Relaxed structures from a DFT study of an O vacancy near the interface of SiO2 on the polar faces of GaN

They can include metastable forms and reference structures, such as a clean host or a free molecule. Learned potentials proposed many of the starting structures, and made any amorphous part.

A periodic cell (Ga79H6N75O72Si33, charge +1, net moment 1 μB), relaxed in HSE06:
265
Lattice="11.4786 0 0 -0.4415 11.4701 0 0.483 -0.349 25.1699" pbc="T T T"
N 2.282 8.898 0.427
N 8.441 7.228 0.53
N 4.583 11.148 0.621
N 9.375 4.212 0.714
N 3.209 5.768 0.72
N 0.107 6.515 0.723
N 5.389 8.045 0.693
N 1.886 0.492 0.83
N 6.238 4.912 0.767
N 10.699 9.596 0.829
N 10.3 1.213 0.914
N 7.189 1.952 0.913
N 1 3.499 0.856
N 7.708 10.378 0.854
N 4.098 2.749 0.982
Ga 4.061 9.383 1.235
Ga 8.006 5.456 1.291
Ga 1.867 7.093 1.276
Ga 10.241 7.767 1.27
Ga 7.183 8.573 1.341
Ga 1.011 10.13 1.335
Ga 6.753 0.144 1.408
Ga 3.708 0.915 1.379
Ga 2.752 4.025 1.449
Ga 11.114 4.769 1.377
Ga 4.984 6.231 1.386
Ga 0.552 1.733 1.503
Ga 8.967 2.46 1.453
Ga 5.869 3.211 1.54
Ga 9.44 10.916 1.509
N 10.24 7.798 3.249
N 4.078 9.341 3.224
N 3.667 0.912 3.342
N 11.137 4.748 3.327
N 8.049 5.516 3.269
N 4.975 6.279 3.319
N 1.887 7.073 3.25
N 7.177 8.557 3.286
N 1.011 10.096 3.282
N 6.742 0.141 3.357
N 0.574 1.698 3.418
N 8.944 2.459 3.398
N 5.858 3.212 3.448
N 2.756 4.002 3.376
N 9.406 10.866 3.424
Ga 0.109 6.545 3.913
Ga 8.496 7.282 3.946
Ga 5.402 8.07 3.933
Ga 2.337 8.839 3.939
Ga 1.9 0.401 3.977
Ga 10.28 1.191 4.033
Ga 7.182 1.922 4.021
Ga 4.074 2.704 4.013
Ga 0.99 3.495 4.004
Ga 9.367 4.261 3.975
Ga 6.304 5.018 3.991
Ga 3.205 5.794 3.957
Ga 10.731 9.562 3.955
Ga 7.625 10.334 3.983
Ga 4.534 11.1 3.972
N 1.888 0.393 5.923
N 0.99 3.474 5.931
N 9.365 4.257 5.92
N 6.297 5.015 5.933
N 3.22 5.777 5.898
N 0.12 6.535 5.88
N 8.498 7.289 5.904
N 5.417 8.062 5.9
N 2.343 8.84 5.895
N 10.741 9.568 5.902
N 7.629 10.333 5.932
N 4.538 11.101 5.929
N 10.28 1.175 5.974
N 7.168 1.927 5.952
N 4.07 2.706 5.958
Ga 8.933 2.464 6.543
Ga 11.141 4.743 6.535
Ga 1.899 7.049 6.509
Ga 10.264 7.802 6.54
Ga 9.409 10.83 6.549
Ga 6.75 0.139 6.572
Ga 3.645 0.905 6.56
Ga 0.588 1.685 6.57
Ga 5.852 3.228 6.561
Ga 2.743 4.007 6.56
Ga 8.047 5.52 6.596
Ga 4.976 6.282 6.577
Ga 7.181 8.557 6.574
Ga 4.105 9.321 6.578
Ga 1.008 10.092 6.577
N 1.925 7.047 8.435
N 6.762 0.139 8.525
N 3.641 0.903 8.508
N 0.604 1.671 8.524
N 8.918 2.456 8.468
N 5.842 3.23 8.506
N 2.715 4.014 8.499
N 11.136 4.718 8.477
N 4.985 6.273 8.538
N 10.26 7.8 8.492
N 7.194 8.557 8.538
N 1.013 10.094 8.549
N 9.432 10.812 8.497
N 8.029 5.51 8.557
N 4.124 9.316 8.551
Ga 10.266 1.175 9.012
Ga 0.155 6.521 9
Ga 7.162 1.948 9.129
Ga 4.047 2.731 9.06
Ga 9.369 4.223 9.131
Ga 2.329 8.797 9.138
Ga 4.545 11.134 9.122
Ga 1.904 0.397 9.222
Ga 0.973 3.463 9.184
Ga 6.263 4.986 9.239
Ga 3.212 5.774 9.18
Ga 8.509 7.283 9.196
Ga 5.458 8.024 9.206
Ga 10.746 9.545 9.203
Ga 7.671 10.341 9.164
N 10.234 1.182 10.888
N 3.987 2.757 10.944
N 0.22 6.519 10.866
N 7.125 1.95 11.078
N 9.354 4.203 11.071
N 3.226 5.763 11.107
N 2.372 8.798 11.085
N 7.742 10.364 11.112
N 4.535 11.146 11.105
N 0.896 3.429 11.205
N 8.51 7.264 11.172
N 5.482 8.044 11.23
N 10.794 9.484 11.246
N 1.929 0.403 11.277
N 6.219 4.951 11.252
Ga 4.128 9.335 11.458
Ga 11.102 4.842 11.599
Ga 6.798 0.154 11.694
Ga 3.745 1.042 11.718
Ga 0.437 1.573 11.69
Ga 8.922 2.41 11.657
Ga 5.72 3.115 11.711
Ga 10.346 7.596 11.658
Ga 9.542 10.905 11.662
Ga 2.713 3.994 11.784
Ga 8.019 5.446 11.771
Ga 1.891 6.999 11.775
Ga 7.273 8.613 11.872
Ga 1.1 10.033 11.911
Ga 4.916 6.256 11.961
O 10.628 6.045 13.057
O 10.98 0.331 13.168
O 4.878 2.033 13.198
H 2.723 3.909 13.314
H 1.665 6.943 13.289
O 6.659 -0.18 13.437
O 8.95 1.976 13.419
O 8.185 5.311 13.567
O 7.424 8.925 13.667
O 1.524 9.774 13.657
O 4.816 6.311 13.799
Si 9.84 0.916 14.23
Si 9.612 5.565 14.238
Si 7.107 10.345 14.376
O 8.531 11.099 14.72
Si 4.961 2.407 14.793
O 6.053 3.624 14.862
O 10.15 4.225 14.938
O 3.214 8.042 14.877
Si 2.437 9.453 14.92
O 3.583 10.604 15
Si 3.934 6.616 15.111
O 3.517 2.885 15.341
O 2.795 5.454 15.296
O 9.633 6.776 15.316
O 10.576 1.654 15.466
O 5.447 1.187 15.728
O 0.979 3.455 15.654
O 6.161 10.232 15.704
Si 10.89 3.18 15.909
Si 2.479 3.991 15.899
O 7.34 5.835 16.049
Si 4.8 11.066 15.958
Si 6.771 4.296 16.147
O 1.587 9.463 16.29
Si 8.514 6.904 16.456
O 4.726 6.704 16.574
O 7.918 3.294 16.669
O 8.23 8.491 16.686
O 10.558 9.836 16.845
O 5.626 4.375 17.299
O 10.356 3.337 17.454
O 2.577 4.096 17.49
Si 0.529 9.45 17.46
Si 9.082 9.609 17.49
O 4.357 10.797 17.499
O 8.184 10.93 17.699
Si 5.234 5.843 17.871
O 9.073 6.432 17.899
Si 8.822 3.19 18.011
O 0.497 8.014 18.225
O 1.026 10.604 18.551
O 6.549 6.364 18.712
O 8.565 1.804 18.778
Si 2.708 4.756 18.927
Si 5.001 -0.171 19.004
Si 8.132 0.283 19.011
O 4.048 5.672 18.965
O 9.495 9.18 19.01
O 8.333 4.309 19.083
Si 8.083 5.908 19.071
O 4.19 1.21 19.228
O 6.559 0.085 19.285
O 1.455 5.722 19.283
Si 0.9 7.201 19.565
O 2.752 3.475 19.907
O 3.938 10.112 19.995
Si 0.951 11.069 20.078
O 2.13 8.085 20.195
Si 3.295 2.024 20.304
O 8.458 11.179 20.329
Si 9.559 10.016 20.392
O 1.993 1.009 20.511
O 8.537 6.539 20.478
O 11.157 7.087 20.625
O 11.003 10.74 20.69
Si 2.883 9.303 20.883
Si 9.698 7.284 21.311
O 9.383 8.864 21.476
O 4.161 2.281 21.62
O 5.328 0.062 22.395
O 3.178 8.956 22.404
Si 4.881 1.528 22.844
O 9.626 6.731 22.843
O 5.672 8.977 23.403
O 4.92 4.503 23.523
O 1.119 7.682 23.503
O 6.084 2.272 23.623
O 9.774 2.262 23.624
O 11.062 4.615 23.553
O 2.325 5.079 23.551
O 1.089 1.202 23.732
O 8.367 4.461 23.664
O 6.944 6.581 23.668
O 7.785 -0.251 23.803
O 4.247 6.945 23.796
O 8.297 8.636 23.848
Si 2.273 8.734 23.803
O 1.702 10.269 23.786
Ga 5.602 10.712 23.826
O 9.897 10.661 23.825
O 3.656 1.161 23.909
Ga 0.762 5.92 23.945
Ga 6.607 4.052 23.998
Si 8.502 7.047 23.968
Ga 10.826 0.91 24.119
Si 9.791 3.797 24.065
Si 3.769 5.41 24.099
Si 5.713 7.584 24.099
Si 2.313 0.34 24.253
Si 8.438 10.17 24.259
H 1.491 3.1 25.005
H 11.112 9.371 24.986
H 7.637 1.576 25.059
H 4.654 2.421 25.139

A periodic cell (Ga79H6N75O72Si33), relaxed in HSE06:
265
Lattice="11.4786 0 0 -0.4415 11.4701 0 0.483 -0.349 25.1699" pbc="T T T"
N 2.273 8.904 0.419
N 8.437 7.23 0.527
N 4.577 11.151 0.615
N 9.366 4.214 0.719
N 3.201 5.776 0.72
N 0.099 6.518 0.724
N 5.385 8.047 0.689
N 1.881 0.5 0.845
N 6.231 4.916 0.767
N 10.691 9.598 0.835
N 10.294 1.217 0.917
N 7.181 1.956 0.915
N 0.993 3.505 0.861
N 7.703 10.38 0.858
N 4.091 2.756 0.979
Ga 4.048 9.385 1.216
Ga 7.998 5.462 1.284
Ga 1.859 7.107 1.26
Ga 10.234 7.77 1.263
Ga 7.176 8.575 1.331
Ga 1.008 10.131 1.321
Ga 6.744 0.144 1.395
Ga 3.704 0.918 1.367
Ga 8.961 2.462 1.449
Ga 2.746 4.034 1.441
Ga 11.108 4.775 1.371
Ga 4.976 6.239 1.378
Ga 0.546 1.738 1.501
Ga 5.862 3.216 1.535
Ga 9.435 10.92 1.504
N 1.881 7.078 3.246
N 10.234 7.802 3.25
N 4.073 9.344 3.218
N 3.663 0.917 3.34
N 11.132 4.752 3.327
N 8.044 5.521 3.268
N 4.969 6.284 3.317
N 7.171 8.56 3.283
N 1.006 10.099 3.28
N 6.736 0.145 3.353
N 0.568 1.703 3.421
N 8.937 2.463 3.398
N 5.852 3.217 3.447
N 2.751 4.007 3.373
N 9.402 10.87 3.425
Ga 3.198 5.8 3.949
Ga 0.105 6.55 3.906
Ga 8.49 7.286 3.942
Ga 5.395 8.076 3.925
Ga 2.332 8.843 3.93
Ga 10.727 9.566 3.948
Ga 1.896 0.403 3.968
Ga 10.274 1.194 4.028
Ga 7.176 1.925 4.014
Ga 4.067 2.707 4.006
Ga 0.985 3.5 3.999
Ga 9.361 4.265 3.969
Ga 6.298 5.023 3.984
Ga 7.62 10.338 3.975
Ga 4.528 11.103 3.963
N 1.884 0.397 5.919
N 7.163 1.931 5.948
N 0.986 3.479 5.929
N 9.36 4.261 5.917
N 6.292 5.02 5.93
N 3.216 5.781 5.894
N 0.116 6.539 5.878
N 8.494 7.293 5.903
N 5.413 8.066 5.896
N 2.339 8.845 5.892
N 10.738 9.572 5.9
N 7.624 10.337 5.928
N 4.534 11.104 5.925
N 10.276 1.179 5.973
N 4.065 2.71 5.955
Ga 8.929 2.467 6.537
Ga 11.137 4.747 6.53
Ga 1.895 7.054 6.505
Ga 10.26 7.806 6.536
Ga 9.405 10.832 6.544
Ga 6.745 0.143 6.567
Ga 3.641 0.908 6.555
Ga 0.585 1.688 6.565
Ga 5.847 3.232 6.555
Ga 2.739 4.011 6.556
Ga 8.042 5.524 6.591
Ga 4.971 6.287 6.572
Ga 7.176 8.561 6.57
Ga 4.101 9.325 6.573
Ga 1.005 10.096 6.573
N 1.922 7.052 8.432
N 6.759 0.143 8.521
N 3.638 0.906 8.505
N 0.603 1.674 8.52
N 8.915 2.46 8.463
N 5.839 3.234 8.501
N 2.712 4.018 8.496
N 11.134 4.721 8.472
N 4.981 6.277 8.535
N 10.257 7.805 8.49
N 7.189 8.561 8.534
N 4.121 9.32 8.547
N 1.01 10.098 8.548
N 9.43 10.814 8.493
N 8.026 5.514 8.553
Ga 10.264 1.178 9.006
Ga 0.152 6.525 8.997
Ga 7.159 1.952 9.125
Ga 4.044 2.734 9.057
Ga 9.366 4.226 9.125
Ga 2.327 8.801 9.139
Ga 4.541 11.137 9.121
Ga 1.902 0.401 9.225
Ga 0.969 3.465 9.182
Ga 6.259 4.99 9.237
Ga 3.208 5.778 9.178
Ga 8.506 7.287 9.193
Ga 5.454 8.028 9.205
Ga 10.745 9.548 9.205
Ga 7.668 10.345 9.16
N 10.233 1.185 10.881
N 3.986 2.76 10.941
N 0.218 6.522 10.861
N 7.123 1.955 11.073
N 9.353 4.207 11.063
N 3.224 5.767 11.104
N 2.37 8.802 11.084
N 7.742 10.367 11.106
N 4.534 11.15 11.102
N 0.892 3.432 11.202
N 6.216 4.954 11.248
N 8.507 7.269 11.168
N 5.479 8.049 11.228
N 1.93 0.407 11.277
N 10.795 9.487 11.25
Ga 4.125 9.341 11.466
Ga 11.1 4.845 11.597
Ga 6.799 0.158 11.691
Ga 3.747 1.048 11.726
Ga 0.434 1.573 11.695
Ga 8.921 2.414 11.65
Ga 5.718 3.118 11.714
Ga 10.344 7.597 11.662
Ga 9.541 10.91 11.66
Ga 2.712 3.997 11.781
Ga 8.017 5.45 11.767
Ga 1.889 7.003 11.775
Ga 7.27 8.618 11.872
Ga 1.102 10.037 11.927
Ga 4.914 6.26 11.965
O 10.621 6.051 13.049
O 10.992 0.347 13.157
O 4.88 2.034 13.193
H 2.723 3.909 13.309
H 1.658 6.948 13.288
O 6.662 -0.177 13.43
O 8.956 1.98 13.409
O 8.187 5.306 13.557
O 7.418 8.928 13.663
O 1.543 9.783 13.665
O 4.821 6.315 13.797
Si 9.847 0.923 14.224
Si 9.61 5.565 14.238
Si 7.107 10.35 14.377
O 8.542 11.099 14.69
Si 4.966 2.405 14.797
O 6.062 3.619 14.855
O 10.157 4.223 14.923
O 3.219 8.042 14.868
Si 2.442 9.457 14.947
O 3.597 10.6 15.013
Si 3.938 6.618 15.116
O 3.518 2.888 15.323
O 2.8 5.453 15.281
O 9.633 6.776 15.309
O 10.583 1.66 15.455
O 0.983 3.462 15.642
O 5.451 1.186 15.725
O 6.172 10.245 15.705
Si 10.897 3.185 15.909
Si 2.485 3.993 15.899
O 7.352 5.827 16.037
Si 4.804 11.066 15.989
Si 6.779 4.291 16.146
O 1.597 9.46 16.308
Si 8.522 6.898 16.462
O 4.735 6.696 16.571
O 7.925 3.287 16.663
O 8.239 8.479 16.701
O 10.581 9.784 16.842
O 5.63 4.371 17.289
O 10.356 3.34 17.445
O 2.591 4.097 17.481
Si 0.557 9.461 17.513
Si 9.117 9.588 17.508
O 4.372 10.795 17.518
O 8.222 10.916 17.695
Si 5.238 5.836 17.877
O 9.086 6.404 17.893
Si 8.825 3.173 18.011
O 0.546 8.005 18.255
O 0.996 10.614 18.579
O 6.565 6.348 18.705
O 8.573 1.785 18.765
Si 2.713 4.737 18.935
Si 8.155 0.256 19.013
O 4.056 5.654 18.964
O 9.518 9.162 19.025
Si 5.016 -0.238 19.059
O 8.337 4.291 19.083
Si 8.098 5.893 19.073
O 6.588 0.052 19.278
O 4.223 1.162 19.288
O 1.452 5.687 19.284
Si 0.967 7.196 19.599
O 2.779 3.448 19.889
O 4.012 10.025 20.009
O 2.213 7.994 20.247
Si 1.08 10.938 20.191
Si 3.264 1.976 20.313
O 8.492 11.169 20.328
Si 9.617 10.021 20.402
O 1.963 1.007 20.506
O 8.562 6.521 20.476
O 11.186 7.073 20.639
O 11.039 10.717 20.719
Si 2.745 9.411 20.859
Si 9.724 7.286 21.3
O 9.385 8.855 21.477
O 4.118 2.288 21.645
O 5.357 0.084 22.371
O 3.131 9.011 22.41
Si 4.87 1.53 22.835
O 9.628 6.728 22.842
O 5.687 8.981 23.405
O 4.91 4.505 23.527
O 1.079 7.693 23.525
O 6.063 2.276 23.639
O 9.758 2.258 23.637
O 11.058 4.607 23.566
O 2.314 5.087 23.561
O 8.358 4.455 23.668
O 6.946 6.583 23.667
O 7.779 -0.241 23.823
O 1.092 1.247 23.771
O 4.251 6.946 23.794
Si 2.239 8.76 23.758
O 1.605 10.272 23.837
Ga 5.593 10.715 23.798
O 9.895 10.667 23.84
O 3.669 1.109 23.92
Ga 0.747 5.931 23.933
O 8.3 8.641 23.854
Ga 6.596 4.052 23.992
Si 8.505 7.053 23.957
Ga 10.829 0.914 24.111
Si 9.782 3.795 24.067
Si 3.762 5.419 24.093
Si 5.711 7.585 24.089
Si 2.298 0.34 24.262
Si 8.434 10.176 24.259
H 1.48 3.099 25.009
H 11.112 9.371 24.991
H 7.63 1.581 25.06
H 4.656 2.426 25.136
